Relaxed structures from a DFT study of Sn on In's site next to Zn on Ga's site in InGaZnO4 (P2/m)

They can include metastable forms and reference structures, such as a clean host or a free molecule. Learned potentials proposed many of the starting structures, and made any amorphous part.

A periodic cell (Ga23In23O96SnZn25, charge +1, net moment 1 μB), relaxed in HSEsol:
168
Lattice="-9.4319 3.2695 -8.5301 -1.9852 -9.8084 8.5301 -7.6937 6.5389 8.5301" pbc="T T T"
O -11.374 4.908 -5.394
O -8.533 3.269 -5.255
In -10.432 -0.005 -4.271
In -7.571 1.636 -4.262
In -10.432 3.276 -4.286
O -12.323 3.27 -3.291
O -9.493 -1.641 -3.162
O -6.607 0.007 -3.23
O -9.504 1.639 -3.15
Zn -12.375 -0.003 -1.322
Zn -12.381 3.287 -1.331
Zn -12.354 6.546 -1.312
Ga -9.497 -1.652 -1.238
Zn -6.602 -0.086 -1.25
Ga -9.606 1.64 -1.239
Ga -3.763 1.627 -1.223
Zn -6.606 3.35 -1.247
Ga -9.5 4.929 -1.249
Ga -15.189 8.177 -1.209
O -10.427 -0.033 -1.056
O -4.644 -0.021 -1.07
O -7.689 1.632 -1.11
O -10.433 3.313 -1.058
O -10.393 -3.28 -1.018
O -7.672 -1.683 -0.947
O -13.352 1.643 -0.904
O -13.359 4.912 -0.903
O -9.465 1.641 0.752
O -9.472 -4.908 0.92
O -9.47 -1.624 0.925
O -3.76 -1.647 0.905
O -6.702 -0.047 0.916
O -3.771 1.626 0.902
O -6.705 3.317 0.921
O -15.183 4.903 0.914
O -9.475 4.907 0.921
O -15.18 8.167 0.919
O -12.443 -3.269 1.026
O -6.74 -3.276 1.042
O -12.424 0.005 1.05
O -1.025 -0.003 1.029
O -12.442 6.544 1.034
O -12.43 3.276 1.066
Ga -7.642 -4.911 1.231
Ga -13.34 -1.632 1.212
Ga -7.634 -1.632 1.22
Ga -1.929 -1.635 1.221
Ga -13.335 1.638 1.221
Ga -13.344 4.91 1.225
Zn -10.482 -6.54 1.303
Zn -10.481 -3.27 1.286
Zn -4.78 -3.269 1.301
Zn -10.458 0.021 1.254
Zn -4.777 -0.012 1.295
Zn -7.603 1.634 1.33
Zn -10.46 3.259 1.251
Zn -16.186 6.538 1.321
O -13.34 -1.625 3.146
O -1.935 -1.636 3.147
O -7.651 -4.914 3.168
O -7.644 -1.598 3.165
O -13.331 1.633 3.163
O -13.351 4.913 3.163
O -7.647 4.868 3.165
O -13.357 8.175 3.168
O -10.518 -3.257 3.259
O -4.823 -3.269 3.265
O -4.843 0.006 3.263
O -10.46 0.103 3.261
O -7.732 1.634 3.288
O -10.458 3.167 3.258
O -16.227 3.269 3.28
O -4.838 3.266 3.266
O -16.226 6.537 3.285
O -10.526 6.527 3.265
In -12.412 -3.267 4.244
In -9.552 -1.636 4.245
In -3.854 -1.633 4.246
In -12.409 -0.002 4.249
In -3.849 1.638 4.244
In -12.408 3.271 4.237
In -9.551 4.906 4.248
In -6.705 -6.54 4.292
In -9.558 -4.902 4.275
In -3.853 -4.907 4.267
In -6.701 -3.27 4.26
In -15.264 -1.635 4.257
In -6.695 -0.004 4.318
In -15.266 1.631 4.271
Sn -9.548 1.635 4.301
In -6.694 3.273 4.315
In -15.265 4.902 4.292
In -12.411 6.542 4.28
O -14.298 -3.268 5.248
O -2.89 -3.263 5.248
O -8.601 -6.547 5.303
O -2.88 -6.541 5.263
O -8.584 -3.251 5.254
O -11.451 -1.611 5.347
O -14.284 0 5.256
O -8.651 0.06 5.282
O -8.649 3.207 5.28
O -14.275 3.257 5.257
O -11.447 4.869 5.347
O -5.751 -8.181 5.376
O -11.479 -4.893 5.355
O -5.76 -4.894 5.382
O -5.764 -1.637 5.39
O -17.176 1.63 5.381
O -11.36 1.635 5.358
O -5.754 1.634 5.393
Zn -2.917 -6.54 7.23
Zn -8.623 -3.252 7.225
Zn -14.334 -0.005 7.229
Zn -14.332 3.242 7.226
Zn -8.617 6.538 7.229
Ga -5.754 -4.9 7.313
Ga -11.467 -1.622 7.294
Ga -5.759 -1.637 7.325
Zn -8.624 0 7.28
Ga -17.176 1.628 7.312
Ga -11.455 1.632 7.338
Ga -5.761 1.637 7.329
Zn -8.619 3.267 7.278
Ga -11.45 4.884 7.294
O -6.637 -6.54 7.479
O -6.668 -3.268 7.516
O -12.38 -3.247 7.486
O -18.082 -0.003 7.509
O -12.369 0.011 7.465
O -6.668 -0.002 7.491
O -12.367 3.256 7.476
O -6.667 3.272 7.487
O -3.916 -8.178 7.615
O -9.663 -4.861 7.58
O -3.922 -4.901 7.62
O -15.342 -1.635 7.615
O -9.638 -1.629 7.609
O -15.343 1.622 7.617
O -9.628 1.635 7.635
O -9.623 4.9 7.606
O -5.743 -4.904 9.448
O -11.464 -1.624 9.437
O -11.463 1.631 9.443
O -5.741 -1.632 9.453
O -8.727 -3.268 9.568
O -14.426 -0.003 9.561
O -8.716 -0.006 9.561
O -8.713 3.267 9.562
Ga -3.918 -8.175 9.737
Ga -9.623 -4.908 9.75
Zn -6.763 -6.539 9.826
Zn -12.469 -3.262 9.823
Zn -6.761 -3.273 9.827
Ga -15.332 -1.634 9.764
Ga -9.632 -1.638 9.758
Zn -12.474 -0.001 9.849
Zn -6.755 -0.003 9.85
Ga -9.625 1.632 9.764
O -9.634 -1.64 11.685
O -9.634 1.63 11.682
O -6.8 -3.272 11.799
O -12.516 -0.002 11.809
In -8.685 -3.271 12.792
In -11.541 -1.638 12.798
In -8.689 -0.007 12.795
O -10.57 -3.286 13.787
O -7.748 -4.904 13.915

A periodic cell (Ga23In23O96SnZn25), relaxed in HSEsol:
168
Lattice="-9.4319 3.2695 -8.5301 -1.9852 -9.8084 8.5301 -7.6937 6.5389 8.5301" pbc="T T T"
O -11.369 4.9 -5.388
O -8.532 3.257 -5.244
In -10.429 0.003 -4.256
In -10.429 3.268 -4.264
In -7.578 1.636 -4.171
O -6.587 -0.027 -3.252
O -12.325 3.272 -3.279
O -9.491 -1.651 -3.169
O -9.53 1.637 -3.153
Zn -12.348 -0.002 -1.313
Zn -12.35 3.275 -1.314
Zn -12.352 6.541 -1.305
Ga -9.491 -1.646 -1.241
Zn -6.648 -0.008 -1.244
Ga -9.495 1.637 -1.192
Ga -3.774 1.63 -1.224
Zn -6.65 3.276 -1.242
Ga -9.492 4.92 -1.246
Ga -15.191 8.173 -1.215
O -10.404 -0.031 -1.067
O -4.657 -0.012 -1.067
O -7.659 1.634 -1.069
O -10.405 3.306 -1.065
O -10.393 -3.28 -1.02
O -7.67 -1.671 -0.948
O -13.353 1.636 -0.908
O -13.361 4.905 -0.911
O -9.556 1.637 0.819
O -9.475 -4.916 0.917
O -9.472 -1.634 0.933
O -3.759 -1.648 0.897
O -3.769 1.627 0.909
O -15.187 4.911 0.913
O -9.478 4.912 0.935
O -15.182 8.169 0.905
O -12.444 -3.272 1.029
O -6.738 -3.28 1.028
O -6.691 -0.076 0.969
O -12.436 -0.005 1.049
O -1.022 -0.004 1.021
O -12.442 3.276 1.05
O -6.694 3.345 0.979
O -12.447 6.545 1.029
Ga -7.642 -4.91 1.225
Ga -13.345 -1.636 1.213
Ga -7.633 -1.635 1.216
Ga -1.931 -1.634 1.224
Ga -13.335 1.634 1.217
Zn -7.638 1.634 1.205
Ga -13.349 4.908 1.219
Zn -10.481 -6.548 1.324
Zn -10.48 -3.273 1.285
Zn -4.783 -3.264 1.301
Zn -10.471 0.012 1.263
Zn -4.782 -0.011 1.29
Zn -10.473 3.263 1.261
Zn -16.185 6.545 1.337
O -13.342 -1.63 3.15
O -1.946 -1.635 3.144
O -13.343 4.899 3.149
O -7.643 -4.901 3.152
O -7.653 -1.616 3.17
O -13.329 1.63 3.161
O -7.656 4.889 3.175
O -13.364 8.177 3.169
O -10.519 -3.26 3.258
O -4.823 -3.265 3.264
O -4.827 0.005 3.265
O -10.472 0.086 3.278
O -7.74 1.634 3.258
O -10.471 3.182 3.275
O -16.225 3.267 3.27
O -4.821 3.264 3.271
O -16.225 6.548 3.294
O -10.527 6.533 3.265
In -12.411 -3.272 4.245
In -12.409 3.271 4.246
In -6.708 -6.536 4.283
In -9.555 -4.904 4.269
In -3.853 -4.903 4.267
In -6.703 -3.268 4.264
In -15.266 -1.639 4.264
In -9.553 -1.64 4.253
In -3.853 -1.631 4.255
In -12.41 -0.004 4.254
In -6.701 0.003 4.271
In -15.266 1.63 4.264
Sn -9.542 1.635 4.275
In -3.847 1.634 4.253
In -6.701 3.266 4.273
In -15.262 4.903 4.281
In -9.555 4.91 4.256
In -12.415 6.542 4.272
O -8.579 -6.511 5.281
O -2.88 -6.538 5.261
O -14.293 -3.269 5.255
O -8.586 -3.252 5.259
O -2.895 -3.266 5.251
O -14.285 0 5.257
O -8.646 0.064 5.274
O -14.278 3.25 5.254
O -8.647 3.205 5.272
O -5.75 -8.176 5.371
O -11.475 -4.886 5.355
O -5.757 -4.892 5.379
O -11.455 -1.618 5.354
O -5.77 -1.626 5.384
O -17.176 1.631 5.376
O -11.356 1.633 5.358
O -5.763 1.632 5.382
O -11.45 4.876 5.35
Zn -2.919 -6.538 7.229
Zn -8.625 -3.267 7.229
Zn -14.336 -0.005 7.231
Zn -14.336 3.259 7.226
Zn -8.622 6.54 7.236
Ga -5.76 -4.907 7.31
Ga -11.466 -1.625 7.296
Ga -5.757 -1.637 7.315
Zn -8.623 0 7.267
Ga -17.179 1.628 7.31
Ga -11.453 1.636 7.33
Ga -5.762 1.637 7.313
Zn -8.62 3.269 7.267
Ga -11.461 4.897 7.296
O -6.648 -6.541 7.481
O -12.377 -3.251 7.494
O -6.666 -3.268 7.512
O -18.082 -0.004 7.495
O -12.368 0.013 7.467
O -6.668 -0.002 7.501
O -12.368 3.257 7.468
O -6.669 3.269 7.483
O -3.922 -8.174 7.614
O -9.658 -4.871 7.591
O -3.924 -4.9 7.616
O -15.344 -1.636 7.604
O -9.636 -1.628 7.606
O -15.346 1.626 7.612
O -9.626 1.635 7.637
O -9.628 4.9 7.6
O -5.744 -4.903 9.448
O -11.463 -1.62 9.437
O -11.463 1.636 9.441
O -5.741 -1.635 9.454
O -8.727 -3.258 9.57
O -14.428 -0.006 9.554
O -8.718 -0.002 9.563
O -8.711 3.271 9.558
Ga -3.921 -8.177 9.742
Ga -9.623 -4.904 9.749
Zn -6.769 -6.54 9.823
Zn -12.47 -3.262 9.822
Zn -6.762 -3.275 9.826
Ga -15.339 -1.635 9.776
Ga -9.631 -1.633 9.758
Zn -12.475 0.004 9.844
Zn -6.753 -0.001 9.837
Ga -9.624 1.637 9.762
O -9.636 -1.636 11.686
O -9.634 1.636 11.68
O -6.8 -3.274 11.8
O -12.515 0.003 11.804
In -8.688 -3.271 12.798
In -11.545 -1.635 12.8
In -8.689 -0.003 12.79
O -10.575 -3.278 13.793
O -7.753 -4.912 13.907
